Relaxed crystal structures

As (R-3m), relaxed in rev-vdW-DF2:
{"group": "R-3m", "cell": {"a": 3.803, "c": 10.639}, "sites": [["As", "6c", 0, 0, 0.2272]]}

KIrAs (P4/nmm), relaxed in rev-vdW-DF2:
{"group": "P4/nmm", "origin": 2, "cell": {"a": 4.048, "c": 10.079}, "sites": [["K", "2c", 0.25, 0.25, 0.308], ["Ir", "2a", 0.75, 0.25, 0], ["As", "2c", 0.25, 0.25, 0.8597]]}

GeSi2As3 (C2/m), relaxed in rev-vdW-DF2:
{"group": "C2/m", "cell": {"a": 15.95, "b": 3.74, "c": 9.588, "beta": 103.42}, "sites": [["Ge", "4i", 0.0686, 0, 0.0924], ["Si", "4i", 0.2606, 0, 0.7081], ["Si", "4i", 0.3692, 0, 0.5797], ["As", "4i", 0.0366, 0, 0.3367], ["As", "4i", 0.3373, 0, 0.3228], ["As", "4i", 0.3397, 0, 0.9529]]}

HgSbAs (I212121), relaxed in rev-vdW-DF2:
{"group": "I2_12_12_1", "cell": {"a": 8.822, "b": 7.682, "c": 5.096}, "sites": [["Hg", "4c", 0, 0.25, 0.8785], ["Sb", "4b", 0.25, 0.7774, 0], ["As", "4a", 0.069, 0, 0.25]]}
